Relaxed point defects in Ba8ZrTi7O24 (I4mm)

Each is one defect in a periodic cell, named by the atoms that it adds and removes. Nearby atoms may have rearranged, and its site needn't be the most stable one. Unless it was free, the lattice is the bulk crystal's, which may come from another functional.

Co in place of one Ti atom (Ba16CoO48Ti13Zr2, atomic moments summing to 2.9 μB), loosely relaxed in r2SCAN:
80
Lattice="4.005 -4.005 8.2181 -4.005 4.005 8.2181 -8.0101 -8.0101 0" pbc="T T T"
O -6.279 -8.012 2.018
O -1.762 0.001 2.02
Zr -4.002 -4.007 2.054
Co -0.01 0.004 2.08
Ba -6.022 -9.991 4.094
Ba -9.979 -6.036 4.097
Ba -6.022 -6.034 4.104
Ba -1.974 -6.004 4.139
O -4.015 -3.997 4.1
Ba -6.021 -2.015 4.144
Ba -1.966 -1.974 4.111
O -0.009 0.004 4.186
Ti -7.949 -8.026 6.118
O -6.026 -8.002 6.101
O -8.028 -5.977 6.123
O -4.022 -5.987 6.089
O -6.071 -3.998 6.112
O -2.038 -3.996 6.105
O -4.026 -1.972 6.091
O -0.013 -2.013 6.121
O -2.056 0.005 6.101
Ti -3.953 -8.045 6.219
Ti -7.963 -4.033 6.249
Ti -3.94 -4.033 6.175
Ti 0.064 -4.001 6.244
Ti -3.951 -0.015 6.223
O -3.992 -8.008 8.057
O -8.041 -3.994 8.114
O -4.009 -4.001 8.085
O 0.022 -4.014 8.108
O -4.025 0.005 8.063
O -0.008 0.003 8.087
Ba -5.942 -10.042 8.181
Ba -5.954 -6.009 8.165
Ba -2.027 -5.999 8.169
Ba -5.953 -2.02 8.167
Ba -2.019 -2.01 8.167
Ba -5.936 2.038 8.189
Ba -2.043 2.024 8.18
O -4.007 -9.943 10.237
Zr -8.005 -8.011 10.227
O -5.936 -7.955 10.18
O -2.066 -7.954 10.178
O -8.092 -5.909 10.172
O -4.002 -5.95 10.202
O 0.084 -5.922 10.173
O -6.029 -4.007 10.209
O -1.975 -4.009 10.208
O -8.093 -2.091 10.171
O -4 -2.07 10.204
O 0.079 -2.099 10.172
O -5.944 -0.066 10.178
O -2.074 -0.054 10.181
O -4.011 1.932 10.236
Ti -7.876 -4.003 10.325
Ti -3.993 -4.003 10.326
Ti -0.113 -4.008 10.333
Ti -3.998 -8.039 10.368
Ti -4.005 0.038 10.366
O -4.002 -7.989 12.223
O -8.028 -3.995 12.169
O -4.006 -4.004 12.189
O 0.008 -4.009 12.174
O -4.019 -0.018 12.223
Ba -5.978 -6.018 12.343
Ba -2.013 -1.992 12.344
O -0.012 0.01 12.302
O -6.029 -8.006 14.297
O -8.023 -5.968 14.282
O -4.032 -5.98 14.314
O -6.037 -3.996 14.283
O -2.057 -3.997 14.288
O -4.026 -2.002 14.312
O -0.019 -2 14.282
O -2.064 0.003 14.298
Ti -7.943 -8.043 14.354
Ti -3.958 -4.015 14.429
O -0.011 0.007 16.218
O -4.011 -4.001 16.297
Ba -6.051 -6.05 16.41

Co in place of one Ti atom (Ba16CoO48Ti13Zr2, charge +2, atomic moments summing to 2.8 μB), loosely relaxed in r2SCAN:
80
Lattice="4.005 -4.005 8.2181 -4.005 4.005 8.2181 -8.0101 -8.0101 0" pbc="T T T"
O -6.191 -8.014 1.985
O -8.05 -6.248 1.992
Zr -4.005 -4.006 2.049
O -0.043 -1.77 1.988
Co -7.98 -8.013 2.119
O -0.034 -0.004 3.909
Ba -6.022 -9.987 4.113
Ba -9.974 -6.024 4.117
Ba -6.019 -6.031 4.11
O -4.018 -4.004 4.101
Ba -1.975 -1.999 4.125
Ba -1.982 -6.025 4.158
Ba -5.982 -1.992 4.159
O -4.026 -9.959 6.094
O -6.064 -7.985 6.075
O -8.029 -5.988 6.088
O -4.025 -5.977 6.107
O -6.063 -3.989 6.104
O -2.034 -3.991 6.096
O -4.009 -1.943 6.111
O -0.018 -1.947 6.08
O -2.009 0.026 6.088
Ti -3.961 -8.064 6.239
Ti -7.967 -4.054 6.235
Ti -3.947 -4.066 6.181
Ti 0.06 -4.049 6.223
Ti -3.942 -0.042 6.241
Ti -7.972 -8.044 6.265
O -8.007 -8.009 8.09
O -4.016 -8.017 8.09
O -8.025 -4.005 8.086
O -4.009 -4.001 8.102
O 0.005 -3.997 8.059
O -3.996 0.022 8.093
Ba -10.041 -5.969 8.192
Ba -5.964 -5.988 8.163
Ba -1.991 -5.99 8.163
Ba -2.001 -2.055 8.169
Ba 2.049 -2.059 8.185
Ba -5.967 -2.034 8.155
O -5.924 -8.058 10.173
O -2.103 -8.082 10.163
O -4.008 -6.009 10.215
O -8.029 -5.927 10.173
O -0.046 -5.94 10.184
O -6.006 -4.011 10.209
O -2.049 -4.008 10.207
O 1.989 -4.011 10.21
O -8.028 -2.088 10.165
O -0.042 -2.071 10.189
O -4.009 -2.002 10.215
O -5.925 0.042 10.166
O -2.098 0.059 10.172
Zr -8.009 -8.008 10.283
Ti -4.003 -7.864 10.336
Ti -7.836 -4.005 10.33
Ti -3.899 -4.004 10.334
Ti -4.003 -0.142 10.333
Ti 0.08 -4.007 10.364
O -4.007 -8.016 12.173
O -8.024 -3.996 12.175
O -4.001 -4.001 12.18
O 0.008 -3.999 12.205
O -4.012 0.02 12.167
O -8.013 -7.996 12.329
Ba -5.986 -5.991 12.381
Ba -1.987 -2.027 12.37
O -6.031 -7.991 14.31
O -4.019 -5.966 14.305
O -6.045 -3.985 14.303
O -2.038 -3.988 14.308
O -4.017 -1.97 14.295
O -0.007 -1.974 14.314
O -2.045 0.022 14.295
Ti -7.956 -8.061 14.382
Ti -3.949 -4.05 14.426
O -4.009 -3.999 16.284
O -0.012 0.005 16.288
Ba -6.031 -6.055 16.401
Ba -1.963 -1.974 16.4

One O vacancy (Ba16O47Ti14Zr2, charge +2), loosely relaxed in r2SCAN:
79
Lattice="4.005 -4.005 8.2181 -4.005 4.005 8.2181 -8.0101 -8.0101 0" pbc="T T T"
Ti -7.997 -8.012 2.117
Zr -4.003 -4.009 2.077
O 0.001 -0.003 3.972
Ba -6.032 -9.967 4.098
Ba -6.002 -6.049 4.109
O -4.002 -4.004 4.117
Ba -1.994 -1.981 4.1
Ba -1.995 1.942 4.076
O -6.025 -8.001 6.078
O -3.993 -6.012 6.1
O -8.085 -5.945 6.056
O -5.972 -4.005 6.112
O -1.993 -4.003 6.095
O -3.99 -1.991 6.102
O -0.008 -1.988 6.088
O -1.993 0 6.078
Ti -3.992 -8.002 6.235
Ti -7.763 -4.001 6.18
Ti -3.924 -4.003 6.183
Ti -0.08 -4.009 6.237
Ti -3.993 -0.007 6.233
Ti -0.005 -0.016 6.213
O -8.096 -4.003 7.987
O -8.009 -7.996 8.073
O -4.002 -8.02 8.056
O -3.988 -4.003 8.069
O -0.01 -4.004 8.052
O -3.999 0.013 8.056
Ba -5.978 -10.018 8.208
Ba -2.037 -10.022 8.208
Ba -5.959 -5.996 8.207
Ba -2.041 -6 8.216
Ba -5.961 -2.013 8.208
Ba -2.031 -2.011 8.217
Ba -5.977 2.01 8.214
Ba -2.029 2.015 8.204
O -4.005 -10.015 10.222
O -5.927 -8.01 10.169
O -2.086 -8.018 10.213
O -4.004 -6.01 10.226
O -8.008 -5.939 10.179
O -0.002 -5.939 10.169
O -10.025 -4.005 10.203
O -6.004 -4.01 10.183
O -2.011 -4.006 10.201
O 2.02 -3.999 10.179
O -8.012 -2.075 10.168
O 0.004 -2.068 10.18
O -4 -2.004 10.211
O -5.934 0 10.176
O -2.06 0.009 10.212
O -3.999 2.014 10.207
Zr -7.998 -8.007 10.292
Ti -8.018 -4.004 10.345
Ti -3.999 -4.001 10.321
Ti -0.002 -4.008 10.343
Ti -4.014 -8.012 10.403
Ti -4.007 0.004 10.385
O -8.013 -4.002 12.188
O -4.004 -3.996 12.189
O 0.003 -4.007 12.188
O -4.01 0.004 12.223
O -4.07 -8.009 12.28
Ba -1.996 -5.962 12.325
Ba -5.995 -5.942 12.292
Ba -5.998 -2.026 12.319
Ba -2.027 -2.05 12.313
O -7.897 -8.005 12.374
O -4.085 -6.064 14.272
O -7.961 -6.045 14.292
O -6.002 -4.003 14.293
O -2.02 -4.01 14.297
O -4.014 -2.009 14.306
O 0.054 -1.961 14.293
O -2.049 0.003 14.3
Ti -4.014 -3.99 14.427
Ti -0.251 -0.001 14.351
O -7.929 -8.005 16.202
O -4.011 -4.016 16.283

One O vacancy (Ba16O47Ti14Zr2, charge +1, atomic moments summing to 0.9 μB), loosely relaxed in r2SCAN:
79
Lattice="4.005 -4.005 8.2181 -4.005 4.005 8.2181 -8.0101 -8.0101 0" pbc="T T T"
Zr -3.997 -4.02 2.05
Ti -0.01 -0.005 2.092
O -7.979 -7.985 3.967
Ba -6.02 -6.025 4.108
O -4.027 -4.047 4.102
Ba -1.987 -1.997 4.125
Ba -2.01 1.971 4.088
Ba -1.956 -5.997 4.153
Ba 1.968 -2.01 4.151
Ti -8.007 -4.006 5.842
O -5.995 -8 6.104
O -8.001 -5.953 6.15
O -4.005 -6.029 6.129
O -1.995 -4.006 6.104
O -8.001 -2.048 6.148
O -4.004 -2.001 6.085
O 0.005 -1.981 6.084
O -1.98 0.012 6.068
Ti -3.998 -8.015 6.209
O -9.917 -4.003 6.189
O -6.076 -4.003 6.188
Ti -3.986 -4.001 6.184
Ti -0.004 -4.009 6.234
Ti -3.998 -0.004 6.213
Ti -0.005 -0.015 6.211
O -8.006 -8.009 8.078
Ba -5.962 -5.982 8.144
O -4 -4.003 8.098
O 0.006 -4.003 8.081
O -3.999 0.001 8.063
O -4 -8.01 8.169
Ba -2.002 -5.964 8.167
Ba 2.012 -2.05 8.167
Ba -5.934 -2.002 8.158
Ba -2.027 -2.028 8.179
Ba -2.064 2.003 8.157
Ti -4 -8.008 10.128
O -8.003 -5.883 10.08
O -7.998 -2.13 10.079
O -3.995 -10.007 10.194
O -5.928 -8.003 10.203
O -2.071 -8.022 10.204
O -4.003 -6.022 10.195
O 0.007 -5.948 10.186
O -9.949 -4.004 10.166
O -6.051 -4.009 10.166
O -2.012 -4.009 10.205
O 2.029 -4.002 10.206
O 0.006 -2.063 10.186
O -4.004 -2.02 10.214
O -5.93 -0.012 10.184
O -2.068 0.008 10.185
O -3.992 2.017 10.213
Zr -8.007 -7.998 10.268
Ti -3.993 -3.994 10.31
Ti -0.001 -4.006 10.339
Ti -4 0.004 10.366
Ti -8.007 -4.007 10.511
O -4.025 -4.028 12.184
O 0.005 -4.003 12.191
O -3.997 0.002 12.21
O -7.977 -7.965 12.32
O -4 -8.011 12.254
Ba -5.984 -5.991 12.33
Ba -1.986 -5.976 12.306
O -8.004 -4.003 12.311
Ba -2.011 -2.012 12.344
O -7.999 -5.976 14.347
O -6.012 -4.013 14.322
O -2.013 -4.011 14.288
O -3.997 -2.016 14.302
O 0.012 -1.993 14.302
O -1.987 0.002 14.322
Ti -3.986 -3.996 14.429
Ti -0.027 -0.014 14.402
O -8.003 -8.01 16.315
O -3.999 -4.005 16.296
Ba -6.039 -6.035 16.365
Ba -1.971 -1.981 16.399

Nb in place of one Ti atom (Ba16NbO48Ti13Zr2, charge +1), loosely relaxed in r2SCAN:
80
Lattice="4.005 -4.005 8.2181 -4.005 4.005 8.2181 -8.0101 -8.0101 0" pbc="T T T"
Zr -4 -4.005 2.058
Ti 0.002 -0.004 2.119
O -0.001 -0.004 3.983
Ba -5.994 -6.048 4.101
O -4.003 -4.007 4.1
Ba -1.99 -1.995 4.108
Ba 1.993 -1.992 4.114
Ba -2.013 1.97 4.097
O -6.02 -8.012 6.078
O -8.01 -6.023 6.065
O -4.001 -6.018 6.097
O -6.008 -4.008 6.078
O -1.992 -4.008 6.092
O -4 -1.997 6.093
O -0.002 -2 6.084
O -1.992 -0.003 6.074
Ti -4.003 -8.011 6.236
Nb -8.011 -4.008 6.187
Ti -3.945 -4.008 6.173
Ti 0.002 -4.008 6.232
Ti 0.003 -0.056 6.204
Ti -4.003 -0.001 6.234
O -4.005 -8.009 8.075
O -8.011 -4.003 8.107
O -4.003 -4.007 8.064
O -0.001 -4.005 8.054
O -4.005 0 8.063
O 0 -0.001 8.061
Ba -5.972 -10.041 8.199
Ba -2.056 -10.028 8.201
Ba -5.953 -5.995 8.203
Ba -2.034 -5.981 8.2
Ba -5.948 -2.017 8.199
Ba -2.038 -2.031 8.2
Ba -2.054 2.015 8.202
O -4.004 -10.014 10.216
O -5.932 -8.01 10.175
O -2.078 -8.013 10.178
O -4.005 -6.007 10.217
O -8.011 -5.937 10.176
O -0.002 -5.935 10.173
O -10.026 -4.005 10.204
O -5.998 -4.006 10.206
O -2.014 -4.006 10.201
O 2.01 -4.005 10.201
O -8.009 -2.074 10.176
O -0.002 -2.073 10.172
O -4.006 -2.012 10.213
O -5.933 -0.004 10.171
O -2.074 -0.001 10.171
O -4.005 2.011 10.212
Zr -8.01 -8.008 10.275
Ti -4.006 -8.011 10.337
Ti -4.002 -4.002 10.337
Ti 0.003 -4.004 10.349
Ti -8.008 -4.006 10.355
Ti -4.003 0 10.372
O -4.003 -8.01 12.22
O -8.009 -4.004 12.204
O -4.008 -4.003 12.201
O 0.001 -4.003 12.196
O -4.004 -0.001 12.214
Ba -6.022 -5.978 12.318
Ba -1.987 -5.97 12.316
Ba -5.994 -2.012 12.333
Ba -2.015 -2.016 12.33
O -0.008 0 12.318
O -6.016 -8.01 14.297
O -8.016 -5.997 14.316
O -4.008 -5.996 14.283
O -6 -4.006 14.295
O -2.017 -4.005 14.294
O -4.007 -2.009 14.304
O -0.007 -2.009 14.312
O -2.019 -0.001 14.311
Ti -4.003 -3.956 14.423
Ti -0.056 0.002 14.39
O -4.006 -4.007 16.281
O -0.004 0.001 16.281
Ba -1.968 -1.978 16.422

Nb in place of one Ti atom (Ba16NbO48Ti13Zr2, charge +1), loosely relaxed in HSE06:
80
Lattice="4.005 -4.005 8.2181 -4.005 4.005 8.2181 -8.0101 -8.0101 0" pbc="T T T"
Zr -4.002 -4.006 2.062
Nb 0.003 -0.004 2.061
O -8.012 -8.005 3.988
Ba -6.001 -6.005 4.149
O -4.006 -4.003 4.089
Ba -2.003 -2.009 4.15
Ba -1.993 -6.017 4.15
Ba -6.013 -1.994 4.154
Ba 2.002 -2.002 4.152
Ba -2.003 2.004 4.152
O -6.019 -8.009 6.077
O -8.011 -6.016 6.081
O -4.006 -6.016 6.094
O -6.02 -4.005 6.091
O -1.994 -4.005 6.09
O -4.004 -1.99 6.095
O 0 -1.99 6.08
O -1.994 0.001 6.077
Ti -4.003 -8.007 6.245
Ti -7.999 -4.01 6.246
Ti -3.998 -4.008 6.188
Ti -0.001 -4.006 6.245
Ti -3.999 -0.008 6.246
Ti 0.004 -0.003 6.224
O -4.006 -8.003 8.037
O -8.004 -4.006 8.038
O -4.005 -4.004 8.047
O -0.005 -4.002 8.037
O -4.002 -0.005 8.038
O 0 0.001 8.066
Ba -5.994 -10.024 8.16
Ba -5.976 -5.979 8.187
Ba -2.028 -5.977 8.186
Ba -5.975 -2.032 8.189
Ba -2.03 -2.035 8.186
Ba -2.013 2.014 8.16
O -4.007 -10.012 10.193
O -5.935 -8.01 10.174
O -2.077 -8.006 10.17
O -4.005 -5.991 10.21
O -8.013 -5.934 10.179
O 0 -5.931 10.174
O -10.02 -4.004 10.187
O -5.996 -4.006 10.206
O -2.015 -4.002 10.205
O 2.007 -3.999 10.188
O -8.009 -2.076 10.174
O 0.002 -2.072 10.179
O -4.002 -2.007 10.211
O -5.932 0.004 10.169
O -2.074 0.006 10.175
O -4.003 2.016 10.191
Zr 0.001 0.001 10.277
Ti -4.003 -7.966 10.373
Ti -7.952 -4.004 10.372
Ti -3.999 -4.016 10.362
Ti -0.048 -4.006 10.372
Ti -4.005 -0.064 10.372
O -4.007 -8.003 12.178
O -8.004 -4.007 12.178
O -4.004 -4.005 12.179
O -0.005 -4.002 12.178
O -4.001 -0.006 12.179
O -0.001 0.002 12.332
Ba -5.993 -5.997 12.369
Ba -2.012 -2.019 12.371
O -6.012 -8.008 14.318
O -8.01 -6.007 14.321
O -4.007 -5.995 14.301
O -5.998 -4.007 14.298
O -2.014 -4.003 14.298
O -4.003 -2.012 14.301
O -0.001 -1.999 14.321
O -2.004 0 14.318
Ti -8.004 -8.013 14.383
Ti -4 -4.008 14.446
O -8.011 -8.007 16.325
O -4.005 -4.005 16.28
Ba -6.017 -6.02 16.385
Ba -1.988 -1.993 16.384

Nb in place of one Ti atom (Ba16NbO48Ti13Zr2, atomic moments summing to 0.9 μB), loosely relaxed in HSE06:
80
Lattice="4.005 -4.005 8.2181 -4.005 4.005 8.2181 -8.0101 -8.0101 0" pbc="T T T"
Nb 0.002 -0.007 2.041
Zr -4.003 -4.006 2.06
O -8.01 -8.005 4
O -4.004 -4.002 4.091
Ba -6.005 -6.01 4.156
Ba -1.99 -6.021 4.162
Ba -6.015 -1.995 4.163
Ba -1.999 -2.003 4.157
Ba 2.001 -2.001 4.151
Ba -1.997 1.996 4.15
O -6.013 -8.01 6.084
O -8.01 -6.01 6.087
O -4.004 -6.016 6.1
O -6.02 -4.005 6.099
O -1.992 -4.005 6.098
O -4.003 -1.988 6.101
O 0.002 -1.993 6.086
O -1.997 0.002 6.085
Ti -4.004 -8.007 6.249
Ti -4 -4.01 6.193
Ti -0.002 -4.007 6.249
Ti 0.003 -0.004 6.2
Ti -7.999 -4.011 6.251
Ti -4 -0.01 6.251
O -8.009 -8.009 8.08
O -4.006 -8.005 8.059
O -8.006 -4.006 8.06
O -4.004 -4.003 8.075
O -0.003 -4.002 8.058
O -4.003 -0.002 8.06
Ba -5.975 -5.979 8.176
Ba -2.032 -5.977 8.178
Ba -5.973 -2.037 8.18
Ba -2.031 -2.035 8.177
Ba 2.014 -2.014 8.155
Ba -2.01 2.011 8.153
O -4.005 -10.002 10.205
O -5.935 -8.004 10.183
O -2.076 -8.001 10.176
O -4.005 -5.987 10.211
O -8.009 -5.935 10.187
O 0 -5.93 10.18
O -10.015 -4.001 10.2
O -5.996 -4.004 10.207
O -2.013 -4.001 10.207
O 2.004 -3.999 10.2
O -8.006 -2.075 10.18
O 0.001 -2.07 10.188
O -4.002 -2.004 10.212
O -5.931 0.005 10.176
O -2.072 0.007 10.183
O -4.004 2.014 10.203
Ti -4.001 -4.026 10.35
Zr 0 0 10.257
Ti -4.003 -7.973 10.37
Ti -7.95 -4.005 10.369
Ti -0.052 -4.006 10.369
Ti -4.005 -0.074 10.369
O -4.007 -8 12.18
O -8 -4.006 12.181
O -4.003 -4.004 12.173
O -0.008 -4.001 12.181
O -4.002 -0.007 12.182
O -8.009 -8.008 12.338
Ba -5.991 -5.995 12.377
Ba -2.015 -2.019 12.376
O -6.01 -8.01 14.329
O -8.01 -6.006 14.33
O -4.005 -5.994 14.307
O -5.995 -4.007 14.306
O -2.013 -4.004 14.305
O -4.002 -2.012 14.307
O 0.002 -1.997 14.331
O -2.001 0.001 14.329
Ti 0.004 -0.003 14.348
Ti -4.002 -4.009 14.442
O -4.003 -4.004 16.293
O -8.009 -8.006 16.373
Ba -6.017 -6.02 16.378
Ba -1.989 -1.991 16.376
